Relaxed structures from a DFT study of the intrinsic stacking fault on (111) in a random fcc Ir0.5Pt0.5 alloy

They can include metastable forms and reference structures, such as a clean host or a free molecule. Learned potentials proposed many of the starting structures, and made any amorphous part.

The alloy (36 Ir and 36 Pt atoms), relaxed in r2SCAN:
72
Lattice="8.255 -4.766 0 0 9.5321 0 -1.3758 0.7943 13.5294" pbc="T T T"
Pt 5.487 1.522 1.125
Pt 0.003 1.596 1.118
Pt 4.12 3.98 1.108
Pt 6.903 3.951 1.129
Ir 2.718 6.394 1.113
Ir 1.404 8.715 1.088
Pt 5.504 -3.16 1.162
Ir 4.105 -0.791 1.19
Ir 6.86 -0.781 1.151
Ir 2.73 1.55 1.195
Pt 1.386 3.981 1.159
Ir 0.036 6.335 1.159
Ir 2.77 -0.003 3.336
Ir 4.153 -2.359 3.385
Ir 6.896 -2.354 3.426
Ir 5.518 -0.089 3.393
Pt 0.015 0.023 3.418
Pt 6.857 2.339 3.405
Ir 1.379 2.381 3.364
Pt 4.108 2.365 3.403
Ir -0.039 4.747 3.395
Pt 2.745 4.806 3.43
Pt 5.51 4.778 3.432
Pt 1.371 7.154 3.366
Ir 5.532 -1.619 5.622
Pt 1.39 0.8 5.644
Pt 4.153 0.785 5.63
Ir 6.884 0.764 5.63
Pt 0.007 3.171 5.613
Ir 5.526 3.205 5.625
Ir 4.172 5.592 5.635
Pt 2.765 7.915 5.598
Ir 6.856 -3.955 5.669
Pt 2.768 3.206 5.659
Ir 1.338 5.543 5.656
Pt -0.022 7.91 5.666
Ir 5.498 -3.139 7.836
Pt 1.373 -0.782 7.918
Pt 4.148 -0.793 7.904
Ir 6.889 -0.782 7.864
Ir -0.023 1.629 7.905
Ir 2.707 1.593 7.92
Pt 5.546 1.584 7.858
Ir 1.335 3.926 7.884
Pt 4.123 3.958 7.878
Pt 6.892 4.026 7.894
Ir 0.032 6.313 7.864
Pt 2.739 6.328 7.883
Ir 4.118 -2.354 10.128
Pt 6.865 -2.376 10.102
Ir 2.746 -0.005 10.124
Ir 1.373 2.347 10.065
Pt 4.114 2.326 10.126
Pt 6.908 2.394 10.111
Pt 0.008 4.79 10.093
Pt 2.733 4.775 10.143
Pt 5.499 4.797 10.124
Ir 1.369 7.199 10.144
Ir 0.029 0.014 10.17
Ir 5.468 -0.033 10.151
Ir 5.492 -1.599 12.354
Pt 1.387 0.788 12.388
Ir 4.135 0.76 12.379
Pt 6.832 0.796 12.396
Pt 0.008 3.19 12.355
Pt 2.732 3.2 12.386
Pt 5.495 3.202 12.39
Ir 1.387 5.62 12.383
Ir 4.147 5.601 12.351
Ir 6.878 5.551 12.378
Ir 0.001 7.942 12.402
Pt 2.759 7.927 12.387

The alloy (36 Ir and 36 Pt atoms), relaxed in r2SCAN:
72
Lattice="8.255 -4.766 0 0 9.5321 0 0 -1.5887 13.5314" pbc="T T T"
Ir 1.391 5.553 1.038
Pt 6.869 -3.969 1.088
Ir 2.791 -1.605 1.145
Ir 5.5 -1.595 1.086
Ir 8.233 -1.572 1.137
Pt 1.386 0.792 1.13
Ir 4.128 0.764 1.084
Pt 6.862 0.773 1.092
Pt 2.725 3.193 1.101
Pt 5.477 3.199 1.124
Ir 4.105 5.59 1.107
Pt 0.031 7.93 1.087
Ir 4.162 -2.389 3.326
Ir 2.736 -0.002 3.333
Ir 8.25 -4.728 3.446
Ir 6.895 -2.423 3.377
Pt 5.473 -0.025 3.378
Pt 8.244 -0.03 3.388
Ir 1.334 2.363 3.427
Pt 4.097 2.384 3.417
Pt 6.876 2.406 3.423
Pt 2.767 4.783 3.368
Ir 5.527 4.802 3.409
Pt 1.388 7.178 3.396
Ir 6.894 -3.993 5.636
Pt 2.764 -1.591 5.649
Pt 5.53 -1.593 5.639
Pt 1.382 0.786 5.624
Ir 6.908 0.826 5.645
Ir 0.004 3.163 5.648
Ir 5.542 3.201 5.646
Pt 4.143 5.534 5.628
Pt 4.147 0.811 5.676
Ir 2.718 3.159 5.663
Ir 8.226 3.191 5.679
Pt 1.359 5.532 5.678
Pt 5.531 -3.18 7.918
Ir 1.363 -0.755 7.888
Ir 4.09 -0.792 7.917
Pt 6.919 -0.803 7.867
Ir 2.708 1.538 7.894
Ir 0.009 1.586 7.852
Pt 5.5 1.58 7.877
Ir 1.404 3.92 7.865
Pt 4.107 3.934 7.886
Ir 6.878 4.008 7.851
Pt 0.02 6.409 7.894
Pt 2.755 6.361 7.931
Pt 8.24 -4.763 10.111
Ir 4.134 -2.391 10.138
Pt 5.487 -0.058 10.134
Ir 2.746 -0.047 10.08
Pt 1.389 2.402 10.099
Pt 6.861 2.411 10.131
Pt 0.032 4.778 10.119
Ir 5.495 4.792 10.145
Ir 6.853 -2.418 10.17
Pt 4.103 2.39 10.171
Ir 2.757 4.813 10.167
Ir 1.403 7.162 10.182
Pt 1.356 0.794 12.349
Ir 8.241 3.169 12.345
Ir 6.875 -3.976 12.385
Pt 2.754 -1.601 12.369
Ir 5.502 -1.63 12.385
Pt 8.254 -1.593 12.372
Pt 4.115 0.794 12.386
Pt 6.87 0.815 12.363
Ir 2.766 3.233 12.402
Ir 5.507 3.218 12.367
Ir 1.399 5.569 12.381
Pt 4.146 5.552 12.382

The alloy (36 Ir and 36 Pt atoms), relaxed in r2SCAN:
72
Lattice="8.255 -4.766 0 0 9.5321 0 1.3758 0.7943 13.5301" pbc="T T T"
Ir 5.495 -1.573 1.117
Ir 8.22 -1.562 1.144
Ir 4.111 0.747 1.116
Pt 1.371 0.808 1.095
Pt 6.864 0.772 1.095
Pt 8.302 3.147 1.063
Pt 2.734 3.198 1.122
Pt 5.5 3.186 1.086
Ir 1.417 5.545 1.07
Ir 4.141 5.584 1.074
Pt 6.882 5.58 1.081
Ir 2.785 7.911 1.102
Ir 6.884 -0.86 3.338
Ir 4.163 -0.789 3.29
Pt 2.769 6.351 3.337
Ir 8.263 -3.12 3.405
Ir 2.736 1.59 3.355
Pt 5.471 1.551 3.354
Pt 8.273 1.571 3.368
Ir 1.34 3.945 3.354
Pt 4.121 3.994 3.361
Pt 6.893 3.986 3.373
Ir 5.517 6.369 3.352
Pt 1.408 8.781 3.369
Pt 5.507 -1.617 5.603
Ir 8.274 -1.601 5.635
Ir 1.326 0.791 5.646
Pt 6.887 0.797 5.65
Pt 2.729 3.185 5.626
Ir 8.273 3.199 5.63
Ir 6.921 5.572 5.617
Pt 2.726 7.893 5.647
Pt 4.084 0.788 5.66
Pt 5.519 3.205 5.675
Ir 1.37 5.548 5.671
Ir 4.13 5.557 5.668
Ir 8.253 -3.132 7.852
Pt 4.123 -0.785 7.946
Pt 6.889 -0.791 7.932
Ir 2.737 1.626 7.915
Ir 5.456 1.589 7.935
Pt 8.29 1.579 7.886
Ir 4.086 3.927 7.904
Ir 1.376 3.968 7.875
Pt 6.875 3.968 7.889
Ir 2.783 6.305 7.875
Pt 5.485 6.327 7.902
Pt 1.394 8.789 7.889
Ir 6.864 -2.367 10.139
Ir 5.511 -0.007 10.147
Ir 4.13 2.34 10.083
Pt 6.869 2.329 10.135
Pt 1.363 2.383 10.115
Pt 2.761 4.78 10.108
Pt 8.24 4.798 10.134
Pt 1.407 7.166 10.118
Ir 2.772 0.021 10.176
Ir 8.235 -0.04 10.174
Pt 5.481 4.77 10.174
Ir 4.122 7.195 10.163
Pt 5.537 -1.602 12.391
Ir 8.25 -1.583 12.397
Ir 1.363 0.784 12.362
Pt 4.13 0.774 12.386
Ir 6.878 0.76 12.393
Pt 2.724 3.192 12.372
Pt 5.475 3.167 12.402
Pt 8.246 3.191 12.367
Pt 1.377 5.568 12.389
Ir 4.145 5.61 12.413
Ir 6.888 5.6 12.382
Ir 2.79 7.944 12.383

The alloy (36 Ir and 36 Pt atoms), relaxed in r2SCAN:
72
Lattice="8.255 -4.766 0 0 9.5321 0 -1.3758 0.7943 13.5306" pbc="T T T"
Pt 6.876 -3.945 1.097
Ir 5.486 -1.574 1.126
Ir 4.107 0.749 1.122
Pt 1.371 0.813 1.099
Pt 6.849 0.759 1.105
Pt 2.736 3.207 1.132
Pt 5.495 3.191 1.114
Ir 1.41 5.542 1.086
Ir 4.131 5.594 1.09
Pt 0.036 7.914 1.079
Ir 2.774 7.917 1.118
Ir -0.036 3.201 1.162
Ir 5.518 -3.151 3.342
Ir 4.143 -0.792 3.289
Ir 2.743 1.595 3.32
Pt -0.025 6.319 3.343
Pt 2.741 6.359 3.321
Ir 6.879 -0.876 3.358
Pt 1.391 -0.754 3.35
Ir 0.001 1.637 3.37
Pt 5.478 1.564 3.35
Ir 1.331 3.963 3.364
Pt 4.113 4.008 3.373
Pt 6.885 3.985 3.384
Ir 6.888 -2.402 5.612
Pt 2.762 0.014 5.6
Pt 5.539 -0.015 5.583
Pt 1.371 2.391 5.61
Pt 4.142 2.408 5.613
Ir 6.906 2.417 5.642
Ir -0.001 4.774 5.622
Ir 2.723 4.762 5.594
Ir 5.526 4.783 5.62
Pt 1.335 7.148 5.623
Pt 4.142 7.106 5.582
Ir -0.035 9.547 5.593
Ir 5.536 -3.153 7.869
Pt 1.364 -0.776 7.924
Pt 4.153 -0.794 7.938
Ir 6.935 -0.833 7.859
Ir 0.005 1.617 7.891
Ir 2.731 1.588 7.932
Pt 5.535 1.559 7.898
Ir 1.343 3.942 7.871
Pt 4.101 3.972 7.87
Pt 6.892 3.996 7.871
Ir 0.011 6.308 7.869
Pt 2.749 6.343 7.923
Pt 6.877 -2.39 10.128
Ir 1.383 2.337 10.076
Pt 6.908 2.388 10.142
Pt 0.014 4.779 10.121
Pt 5.49 4.789 10.144
Ir 4.125 -2.367 10.162
Ir 0.023 0.011 10.188
Ir 2.76 -0.011 10.159
Ir 5.488 -0.043 10.19
Pt 4.115 2.329 10.153
Pt 2.733 4.77 10.191
Ir 1.374 7.191 10.176
Ir 5.495 -1.59 12.387
Pt 1.382 0.776 12.38
Ir 4.13 0.76 12.397
Pt 6.878 0.796 12.407
Pt -0.025 3.187 12.375
Pt 2.726 3.171 12.405
Pt 5.494 3.197 12.375
Ir 6.868 5.548 12.365
Ir 1.385 5.611 12.411
Ir 4.133 5.598 12.398
Ir 0.034 7.946 12.384
Pt 2.778 7.927 12.393

The alloy (36 Ir and 36 Pt atoms), relaxed in r2SCAN:
72
Lattice="8.255 -4.766 0 0 9.5321 0 0 -1.5887 13.5301" pbc="T T T"
Pt 6.879 -3.951 1.102
Ir 2.791 -1.614 1.108
Ir 5.491 -1.581 1.128
Ir 4.115 0.738 1.127
Pt 1.384 0.802 1.119
Pt 6.851 0.759 1.11
Pt 2.739 3.208 1.144
Pt 5.492 3.19 1.114
Ir 1.413 5.549 1.083
Ir 4.131 5.593 1.082
Pt 0.044 7.917 1.092
Ir 8.223 -1.571 1.153
Ir 4.144 -0.792 3.298
Ir 2.747 1.599 3.338
Pt 2.743 6.345 3.321
Ir 5.526 -3.155 3.36
Ir 6.879 -0.879 3.372
Pt 1.39 -0.766 3.378
Pt 8.232 1.541 3.358
Ir 0.005 1.631 3.377
Pt 5.474 1.569 3.366
Ir 1.332 3.954 3.38
Pt 4.113 4.012 3.393
Pt 6.891 3.983 3.398
Ir 8.222 -4.756 5.633
Pt 4.131 -2.414 5.554
Ir 6.903 -2.422 5.589
Pt 2.759 0.003 5.595
Pt 5.512 -0.018 5.588
Ir 8.248 -0.025 5.592
Pt 1.375 2.379 5.59
Pt 4.137 2.417 5.617
Ir 6.89 2.408 5.597
Ir 2.709 4.766 5.624
Ir 5.539 4.794 5.609
Pt 1.348 7.119 5.614
Ir 6.896 -3.958 7.836
Pt 6.897 0.801 7.811
Ir 0.013 3.156 7.827
Pt 2.762 -1.574 7.893
Pt 5.54 -1.603 7.863
Ir 1.371 0.835 7.852
Ir 4.076 0.818 7.88
Ir 2.7 3.164 7.854
Pt 5.494 3.176 7.86
Ir 1.389 5.521 7.852
Pt 4.116 5.518 7.872
Pt 0.02 7.965 7.868
Pt 0.003 0.008 10.143
Ir 2.757 -0.035 10.094
Pt 5.473 -0.033 10.131
Pt 1.39 2.397 10.134
Pt 0.016 4.772 10.103
Ir 4.123 -2.401 10.188
Ir 6.851 -2.416 10.15
Pt 4.119 2.413 10.158
Pt 6.879 2.405 10.163
Ir 2.758 4.82 10.152
Ir 5.502 4.816 10.164
Ir 1.415 7.135 10.175
Ir 6.869 -3.957 12.401
Pt 2.75 -1.597 12.393
Ir 5.508 -1.61 12.401
Pt 8.253 -1.579 12.415
Pt 1.349 0.808 12.412
Pt 4.11 0.794 12.416
Pt 6.882 0.809 12.395
Ir 2.767 3.214 12.424
Ir 5.519 3.208 12.409
Ir 8.249 3.168 12.382
Pt 4.153 5.54 12.403
Ir 1.41 5.553 12.398

The alloy (36 Ir and 36 Pt atoms), relaxed in r2SCAN:
72
Lattice="8.255 -4.766 0 0 9.5321 0 1.3758 0.7943 13.5311" pbc="T T T"
Ir 5.489 -1.576 1.146
Ir 4.119 0.735 1.138
Pt 1.378 0.808 1.141
Pt 6.86 0.763 1.123
Pt 2.741 3.203 1.145
Pt 5.496 3.182 1.129
Pt 8.302 3.153 1.104
Ir 1.422 5.552 1.097
Ir 4.124 5.588 1.101
Pt 6.877 5.58 1.11
Ir 2.785 7.918 1.123
Ir 8.223 -1.573 1.16
Ir 4.15 -0.798 3.311
Ir 2.761 1.595 3.334
Pt 2.746 6.348 3.319
Ir 8.266 -3.14 3.388
Ir 6.887 -0.883 3.364
Pt 8.235 1.547 3.37
Pt 5.481 1.566 3.371
Ir 1.335 3.959 3.363
Pt 4.116 4.011 3.402
Pt 6.894 3.988 3.39
Ir 5.527 6.374 3.355
Pt 1.399 8.765 3.388
Ir 6.908 -2.412 5.604
Pt 2.757 0.01 5.621
Pt 5.522 -0.009 5.608
Ir 8.259 -0.026 5.598
Pt 1.374 2.382 5.598
Pt 4.138 2.406 5.631
Ir 6.902 2.411 5.614
Ir 2.723 4.753 5.638
Ir 5.546 4.789 5.617
Ir 8.225 4.781 5.64
Pt 1.355 7.117 5.633
Pt 4.143 7.12 5.563
Ir 8.258 -1.581 7.825
Pt 6.915 0.794 7.822
Pt 5.498 3.168 7.836
Ir 1.399 5.519 7.829
Pt 4.116 5.535 7.844
Ir 6.879 5.594 7.808
Pt 5.532 -1.584 7.88
Ir 1.356 0.833 7.866
Ir 4.083 0.809 7.898
Ir 2.705 3.131 7.853
Pt 8.274 3.226 7.87
Pt 2.754 7.948 7.871
Pt 8.252 -3.169 10.107
Ir 4.114 -0.811 10.098
Ir 6.868 -0.808 10.137
Pt 5.493 1.543 10.116
Ir 2.744 1.555 10.079
Pt 8.271 1.595 10.104
Pt 1.375 3.993 10.068
Pt 4.101 3.985 10.121
Pt 6.862 4.012 10.103
Ir 2.788 6.415 10.128
Ir 5.482 6.385 10.117
Ir 1.435 8.765 10.147
Pt 5.526 -1.609 12.386
Ir 8.215 -1.596 12.425
Ir 1.349 0.791 12.355
Pt 4.116 0.76 12.41
Ir 6.897 0.769 12.415
Pt 2.693 3.166 12.398
Pt 5.493 3.163 12.422
Pt 8.257 3.212 12.369
Pt 1.392 5.58 12.413
Ir 4.135 5.574 12.385
Ir 6.864 5.585 12.407
Ir 2.753 7.936 12.381

The alloy (36 Ir and 36 Pt atoms), relaxed in r2SCAN:
72
Lattice="8.2552 -4.7662 0 0 9.5323 0 -1.3759 0.7944 13.532" pbc="T T T"
Pt 4.142 -0.782 1.14
Ir 6.9 -0.748 1.129
Pt 0.015 1.599 1.145
Ir 2.76 1.631 1.139
Ir 5.496 1.585 1.097
Pt 6.845 3.947 1.111
Ir 1.364 3.976 1.142
Ir -0.033 6.314 1.124
Pt 5.475 6.349 1.106
Ir 4.103 3.939 1.163
Pt 2.737 6.343 1.16
Pt 1.363 8.74 1.2
Ir 0.047 4.794 3.346
Pt 6.852 -2.374 3.378
Ir 0.046 -0.006 3.427
Ir 2.731 -0.034 3.439
Pt 5.503 -0.002 3.384
Pt 1.383 2.376 3.403
Pt 4.131 2.374 3.382
Pt 6.92 2.392 3.389
Ir 2.712 4.777 3.381
Pt 5.49 4.766 3.401
Ir 1.401 7.135 3.435
Ir 4.068 7.153 3.43
Ir 1.427 0.78 5.625
Ir 4.096 0.808 5.614
Pt 6.913 0.787 5.628
Pt 0.024 3.184 5.63
Ir 2.776 3.168 5.609
Pt 6.883 5.528 5.622
Ir 1.402 5.564 5.615
Pt 4.08 5.551 5.634
Ir 2.743 -1.563 5.656
Pt 5.468 -1.579 5.663
Ir 5.478 3.152 5.662
Pt 0.02 7.951 5.664
Pt 5.533 1.566 7.841
Ir 4.106 -0.813 7.882
Ir 6.879 -0.784 7.884
Pt -0.005 1.568 7.864
Pt 2.762 1.552 7.867
Pt 1.39 4.007 7.869
Pt 4.142 3.981 7.891
Ir 6.887 3.955 7.909
Ir 0.027 6.369 7.893
Ir 2.705 6.418 7.896
Pt 5.48 6.363 7.915
Ir 1.364 8.727 7.911
Pt 6.885 -2.384 10.119
Ir 2.743 -0.057 10.122
Pt 5.481 -0.003 10.104
Pt 1.381 2.382 10.134
Pt 4.118 2.386 10.147
Pt 6.882 2.404 10.138
Pt 0.005 4.782 10.133
Ir 2.78 4.812 10.108
Ir 4.076 7.118 10.131
Ir 1.416 7.178 10.081
Ir 0.011 9.502 10.081
Ir 5.497 4.766 10.15
Pt 6.873 -3.962 12.343
Ir 2.777 -1.583 12.307
Ir 4.124 5.568 12.331
Pt 5.49 -1.561 12.385
Pt 1.392 0.8 12.378
Ir 4.157 0.798 12.391
Ir 6.871 0.783 12.444
Ir -0.004 3.199 12.438
Pt 2.771 3.186 12.421
Ir 5.506 3.164 12.404
Pt 1.39 5.551 12.382
Pt 0.001 7.936 12.378

The alloy (36 Ir and 36 Pt atoms), relaxed in r2SCAN:
72
Lattice="8.2552 -4.7662 0 0 9.5323 0 0 -1.5887 13.5316" pbc="T T T"
Ir 6.878 0.789 1.034
Pt 6.853 -3.991 1.093
Pt 2.758 -1.599 1.1
Pt 5.502 -1.552 1.088
Pt 1.38 0.839 1.092
Ir 4.167 0.845 1.112
Ir 5.484 3.15 1.109
Pt 8.25 3.132 1.112
Ir 0.04 3.215 1.093
Ir 1.357 5.522 1.127
Pt 4.119 5.548 1.102
Ir 2.743 3.165 1.172
Pt 8.247 -4.773 3.396
Pt 6.874 -2.384 3.371
Pt 2.749 -0.006 3.388
Pt 5.477 0.008 3.403
Ir 1.403 2.415 3.381
Ir 4.096 2.419 3.368
Pt 6.867 2.381 3.383
Pt 0.021 4.787 3.378
Ir 2.781 4.753 3.412
Ir 5.46 4.756 3.387
Ir 1.434 7.13 3.386
Ir 4.112 -2.429 3.458
Ir 2.802 -1.61 5.635
Ir 5.474 -1.581 5.634
Pt 1.399 0.794 5.649
Ir 4.147 0.783 5.637
Pt 0.023 3.173 5.646
Ir 2.773 3.184 5.629
Pt 5.458 3.165 5.641
Pt 0.005 7.901 5.644
Pt 6.85 -3.964 5.67
Ir 6.849 0.771 5.685
Pt 1.39 5.567 5.665
Ir 4.12 5.58 5.656
Ir 5.479 -3.193 7.88
Pt 1.377 -0.816 7.875
Pt 4.135 -0.831 7.879
Pt 6.906 -0.822 7.854
Ir 0.005 1.597 7.888
Pt 2.769 1.624 7.876
Pt 5.517 1.599 7.906
Ir 1.411 3.982 7.889
Ir 4.081 4.038 7.892
Pt 6.853 3.98 7.907
Ir 0.004 6.335 7.905
Ir 2.736 6.338 7.904
Ir 4.129 -2.44 10.133
Pt 6.855 -2.389 10.121
Pt 0 -0.008 10.125
Pt 1.371 2.405 10.149
Ir 4.154 2.432 10.135
Ir 5.461 4.729 10.141
Pt -0.001 4.792 10.144
Ir 2.808 4.795 10.083
Ir 1.394 7.114 10.092
Pt 2.749 0.006 10.157
Pt 5.489 0.006 10.17
Ir 6.877 2.383 10.159
Ir 5.523 3.172 12.333
Ir 4.16 5.554 12.311
Pt 0.018 7.932 12.337
Pt 6.88 -3.964 12.374
Pt 2.782 -1.593 12.365
Ir 5.497 -1.574 12.384
Ir 8.214 -1.588 12.434
Ir 1.357 0.846 12.419
Pt 4.109 0.835 12.416
Ir 6.845 0.8 12.407
Pt 2.749 3.192 12.378
Pt 1.39 5.534 12.351

The alloy (36 Ir and 36 Pt atoms), relaxed in r2SCAN:
72
Lattice="8.2552 -4.7662 0 0 9.5323 0 1.3759 0.7944 13.5332" pbc="T T T"
Ir 6.882 0.813 1.035
Pt 5.507 -1.555 1.103
Ir 8.306 -1.535 1.094
Pt 1.386 0.801 1.081
Ir 4.172 0.807 1.11
Ir 2.753 3.163 1.131
Ir 5.483 3.158 1.076
Pt 8.245 3.164 1.09
Ir 1.361 5.517 1.113
Pt 4.138 5.54 1.085
Pt 6.864 5.572 1.096
Pt 2.763 7.925 1.115
Pt 8.252 -3.162 3.343
Pt 5.503 1.584 3.341
Ir 1.425 3.972 3.277
Ir 2.779 6.354 3.339
Ir 4.096 -0.822 3.373
Pt 6.88 -0.807 3.365
Pt 2.768 1.565 3.352
Pt 8.292 1.572 3.36
Ir 4.119 4.015 3.361
Pt 6.864 3.985 3.357
Ir 5.433 6.372 3.415
Ir 1.384 8.708 3.378
Pt 1.359 0.745 5.646
Ir 4.184 0.77 5.644
Ir 5.502 3.138 5.616
Pt 2.768 3.17 5.622
Ir 8.216 3.161 5.639
Pt 1.393 5.56 5.621
Ir 4.146 5.555 5.638
Pt 2.764 7.949 5.645
Ir 5.494 -1.577 5.667
Pt 8.254 -1.559 5.665
Ir 6.849 0.822 5.665
Pt 6.825 5.549 5.653
Pt 8.228 -3.159 7.928
Ir 4.107 -0.813 7.913
Ir 6.852 -0.805 7.886
Pt 2.743 1.576 7.884
Pt 5.504 1.558 7.895
Pt 8.285 1.576 7.867
Ir 1.377 3.993 7.911
Pt 4.14 4.001 7.89
Pt 6.897 3.979 7.919
Ir 2.779 6.361 7.905
Ir 5.456 6.417 7.908
Ir 1.381 8.725 7.923
Ir 6.834 -2.413 10.135
Ir 5.496 -0.055 10.136
Ir 2.77 -0.035 10.083
Pt 8.22 -0.009 10.132
Pt 1.377 2.373 10.137
Pt 2.741 4.788 10.147
Ir 5.535 4.825 10.13
Pt 1.374 7.171 10.148
Ir 4.179 7.183 10.097
Pt 4.126 2.391 10.166
Pt 6.861 2.391 10.175
Ir 8.253 4.766 10.164
Ir 5.544 -1.595 12.329
Pt 1.385 0.784 12.342
Pt 8.255 -1.568 12.401
Pt 4.156 0.779 12.377
Ir 6.88 0.815 12.404
Ir 2.729 3.218 12.432
Pt 5.486 3.202 12.429
Ir 8.228 3.183 12.411
Ir 1.34 5.565 12.445
Pt 4.128 5.559 12.378
Ir 6.893 5.553 12.353
Pt 2.771 7.909 12.374

The alloy (36 Ir and 36 Pt atoms), relaxed in r2SCAN:
72
Lattice="8.2552 -4.7662 0 0 9.5323 0 -1.3759 0.7944 13.5321" pbc="T T T"
Ir 6.88 0.82 1.045
Pt 5.503 -1.553 1.112
Pt 1.386 0.804 1.095
Ir 4.17 0.808 1.129
Ir 5.476 3.148 1.09
Ir 0.053 3.24 1.1
Ir 2.746 3.157 1.146
Ir 1.355 5.517 1.135
Pt 4.125 5.533 1.108
Pt 6.854 5.574 1.104
Pt -0.011 7.933 1.106
Pt 2.765 7.923 1.135
Pt 6.879 -0.794 3.321
Pt -0.024 1.607 3.324
Pt 5.521 1.577 3.349
Ir 1.43 3.997 3.312
Pt 6.862 3.982 3.334
Pt 0.035 6.367 3.347
Ir 1.409 -0.793 3.368
Ir 4.097 -0.835 3.393
Pt 2.763 1.565 3.35
Ir 4.095 3.977 3.352
Ir 2.767 6.34 3.369
Ir 5.43 6.363 3.381
Ir 4.101 -2.368 5.595
Pt 6.832 -2.373 5.604
Ir 2.797 0.007 5.6
Ir 5.446 0.018 5.628
Pt 1.395 2.403 5.584
Ir 4.134 2.386 5.58
Ir 6.844 2.368 5.631
Pt 5.491 4.733 5.608
Pt -0.024 4.781 5.607
Ir 2.769 4.774 5.563
Pt 1.395 7.147 5.644
Pt 0.027 9.502 5.614
Ir 4.126 -0.816 7.862
Ir 6.882 -0.778 7.873
Pt 2.766 1.533 7.885
Pt -0.023 1.578 7.888
Pt 5.552 1.575 7.857
Pt 1.385 3.998 7.897
Pt 4.131 3.974 7.905
Ir 6.916 3.957 7.913
Ir 0.009 6.373 7.903
Ir 2.735 6.389 7.913
Pt 5.473 6.371 7.908
Ir 1.373 8.714 7.939
Pt 6.88 -2.391 10.147
Pt 5.464 -0.013 10.138
Ir 2.781 4.816 10.146
Ir 4.085 7.109 10.145
Ir 1.43 7.176 10.11
Ir 0.027 9.496 10.092
Ir 2.749 -0.052 10.156
Pt 1.374 2.394 10.185
Pt 4.106 2.384 10.183
Pt 6.879 2.405 10.175
Pt -0.012 4.79 10.165
Ir 5.501 4.758 10.17
Ir 2.792 -1.592 12.334
Pt 6.895 5.542 12.343
Pt 5.5 -1.581 12.391
Pt 1.404 0.784 12.382
Ir 4.123 0.81 12.408
Ir 6.833 0.79 12.444
Ir -0.026 3.222 12.438
Pt 2.74 3.215 12.43
Ir 5.481 3.174 12.397
Pt 1.377 5.567 12.388
Ir 4.151 5.557 12.357
Pt 0.023 7.911 12.392

The alloy (36 Ir and 36 Pt atoms), relaxed in r2SCAN:
72
Lattice="8.2552 -4.7662 0 0 9.5323 0 0 -1.5887 13.533" pbc="T T T"
Ir 6.879 0.817 1.048
Pt 6.856 -3.962 1.113
Pt 2.763 -1.606 1.146
Pt 5.497 -1.557 1.125
Pt 1.385 0.806 1.099
Ir 4.165 0.817 1.109
Ir 0.042 3.235 1.094
Ir 5.485 3.156 1.086
Pt 8.246 3.163 1.115
Ir 1.353 5.512 1.138
Pt 4.125 5.537 1.114
Ir 2.743 3.168 1.152
Pt 8.231 -3.161 3.345
Pt 6.881 -0.795 3.346
Pt 5.512 1.571 3.35
Ir 1.433 3.989 3.319
Ir 5.433 -3.17 3.39
Ir 1.417 -0.796 3.38
Ir 4.1 -0.833 3.405
Pt 2.765 1.567 3.36
Ir 4.097 3.971 3.359
Pt 6.854 3.973 3.353
Ir 2.775 6.339 3.394
Pt 0.037 6.359 3.359
Ir 4.117 -2.368 5.626
Pt 6.839 -2.381 5.615
Pt 0.001 -0.04 5.59
Ir 2.798 -0.015 5.582
Ir 5.466 0.007 5.596
Pt 1.395 2.388 5.587
Ir 4.143 2.365 5.576
Ir 6.854 2.355 5.609
Pt 5.46 4.739 5.598
Pt 0.029 4.761 5.595
Ir 2.777 4.769 5.575
Pt 1.396 7.156 5.627
Ir 5.491 -1.611 7.831
Pt 1.359 0.78 7.832
Pt 4.121 0.783 7.845
Pt 6.905 0.779 7.842
Pt 6.868 -3.968 7.874
Ir 2.755 -1.623 7.863
Ir 8.242 -1.578 7.851
Pt 2.749 3.211 7.858
Pt 5.521 3.169 7.88
Ir 1.399 5.555 7.868
Ir 4.107 5.609 7.869
Ir 0.025 7.898 7.878
Pt 8.246 -4.805 10.137
Ir 4.116 -2.408 10.124
Pt 6.86 -2.367 10.135
Ir 2.803 4.807 10.127
Ir 1.393 7.135 10.054
Pt 2.751 0.005 10.158
Pt 5.497 0.01 10.159
Pt 1.38 2.407 10.169
Ir 4.151 2.431 10.178
Ir 6.852 2.415 10.179
Ir 5.449 4.743 10.165
Pt 0.021 4.797 10.153
Ir 4.158 5.577 12.349
Pt 6.881 -3.951 12.404
Pt 2.775 -1.6 12.385
Ir 5.504 -1.573 12.428
Ir 1.355 0.833 12.448
Pt 4.111 0.823 12.436
Ir 6.852 0.793 12.407
Pt 2.75 3.187 12.415
Ir 5.524 3.18 12.374
Pt 1.39 5.533 12.406
Pt 0.013 7.925 12.369
Ir 8.215 -1.586 12.461
